Relaxed surfaces of CuBeGaSe3 (Cm)

Miller indices refer to the conventional cell with roughly a = 12.9 Å, b = 3.9 Å, c = 5.5 Å, beta = 115.4°. A slab's termination, or an adsorbate's site, needn't be the most stable one. Unless it was free, the lattice is the bulk crystal's, which may come from another functional.

A (010) slab (6 Be, 6 Cu, 6 Ga and 18 Se atoms), relaxed in r2SCAN:
36
Lattice="5.4775 0 0 0.0177 11.5046 0 0 0 23.7433" pbc="T T F"
Se 1.261 5.619 6.723
Se 1.34 2.108 6.925
Se 1.599 9.597 7.052
Cu 0.384 0.045 7.582
Be 0.321 3.883 7.606
Ga 0.465 7.631 7.588
Ga 2.726 1.963 8.848
Cu 2.507 5.808 8.802
Se 4.006 7.758 9.027
Be 2.712 9.683 8.957
Se 4.011 11.453 8.969
Se 4.161 3.949 9.051
Se 1.25 2.067 10.848
Cu 5.431 0.023 10.886
Be 5.424 3.933 10.943
Se 1.294 5.7 10.897
Se 1.49 9.64 10.901
Ga 0.013 7.714 10.999
Ga 2.743 1.961 12.744
Se 4.22 3.888 12.842
Be 2.695 9.685 12.8
Se 4.042 11.453 12.846
Cu 2.701 5.776 12.858
Se 3.998 7.819 12.895
Se 1.259 2.006 14.716
Se 1.431 9.702 14.692
Be 5.442 3.93 14.786
Se 1.263 5.701 14.774
Cu 5.236 0.056 14.941
Ga 5.474 7.715 14.895
Be 3.069 9.636 16.137
Ga 3.195 1.879 16.155
Cu 3.131 5.798 16.161
Se 4.329 3.845 16.692
Se 4.087 7.86 16.818
Se 4.009 11.371 17.02

A (51-2) slab (6 Be, 6 Cu, 6 Ga and 18 Se atoms), relaxed in r2SCAN with the first 12 atoms held:
36
Lattice="6.6579 0 0 -0.0442 9.4352 0 0 0 23.9698" pbc="T T F"
Se 4.527 5.516 10.923
Cu 2.231 6.26 11.035
Se 2.132 8.648 11.039
Be 0.063 9.398 11.008
Se 0.134 2.24 11.12
Ga 4.523 3.072 11.072
Be 1.215 3.096 12.934
Se 5.635 8.649 12.85
Se 3.284 2.345 12.965
Se 1.242 5.373 13.046
Ga 5.631 6.205 12.998
Cu 3.339 9.393 12.962
Se 6.562 2.428 6.735
Se 2.339 8.679 7.044
Se 4.618 5.476 7.273
Cu 0.356 0.357 7.663
Be 4.917 3.287 7.668
Ga 2.525 6.447 7.815
Cu 0.849 2.881 8.857
Se 3.376 2.411 9.009
Be 5.654 6.305 9.083
Ga 3.367 9.396 9.11
Se 0.987 5.35 9.163
Se 5.651 8.564 9.224
Se 0.069 2.366 14.757
Se 4.395 5.477 14.919
Be 2.285 6.194 14.944
Se 2.335 8.472 14.936
Ga 0.082 9.344 14.942
Cu 4.292 3.069 15.055
Ga 1.728 3.292 16.242
Be 3.711 0.093 16.27
Cu 5.994 6.473 16.328
Se 1.408 5.526 16.873
Se 5.575 8.732 16.909
Se 3.504 2.064 17.115

A (112) slab (6 Be, 6 Cu, 6 Ga and 18 Se atoms), relaxed in r2SCAN with the first 12 atoms held:
36
Lattice="6.6506 0 0 0.0297 9.4353 0 0 0 23.9906" pbc="T T F"
Se 2.15 5.472 10.928
Cu 2.19 3.083 11.002
Se 4.557 8.63 11.01
Be 0.049 9.367 11.046
Se 6.598 2.208 11.134
Ga 4.413 6.185 11.07
Se 3.418 2.326 12.939
Cu 1.08 6.215 12.931
Se 1.041 8.603 12.856
Be 5.56 3.063 12.975
Ga 3.303 9.317 12.999
Se 5.489 5.339 13.063
Se 4.434 8.591 6.668
Se 0.075 2.407 7.165
Se 2.013 5.438 7.185
Ga 6.268 0.067 7.644
Cu 4.052 6.523 7.644
Be 1.982 3.408 7.802
Cu 3.541 9.214 8.809
Se 3.285 2.226 9.018
Se 5.652 5.53 9.103
Be 1.199 6.21 9.05
Ga 5.492 3.107 9.15
Se 1.146 8.526 9.216
Se 6.565 2.25 14.784
Se 2.318 5.418 14.841
Be 4.434 6.169 14.932
Ga 2.18 2.947 14.988
Se 4.417 8.454 14.967
Cu 0.113 9.252 15.003
Be 3 0.048 16.32
Cu 5.171 3.321 16.322
Ga 0.769 6.556 16.253
Se 3.226 2.115 16.95
Se 5.372 5.592 16.852
Se 1.2 8.681 17.095

A (20-1) slab (3 Be, 3 Cu, 3 Ga and 9 Se atoms), relaxed in r2SCAN with the first 6 atoms held:
18
Lattice="3.8413 0 0 1.9207 6.3748 0 0 0 27.7203" pbc="T T F"
Cu 1.921 3.998 12.013
Se 1.921 1.601 12.307
Ga 3.841 1.026 13.714
Se 1.921 5.031 14.191
Be 3.841 4.481 15.288
Se 3.841 2.32 15.708
Se 1.921 3.698 7.089
Cu 1.921 5.819 7.819
Ga 3.841 3.482 8.611
Se 3.841 1.116 9.319
Be 1.921 0.466 10.393
Se 3.841 4.66 10.704
Cu 1.921 1.617 16.978
Se 3.841 5.595 17.224
Ga 1.921 5.116 18.707
Se 1.921 2.709 19.133
Be 3.841 1.767 19.712
Se 1.921 6.3 20.672
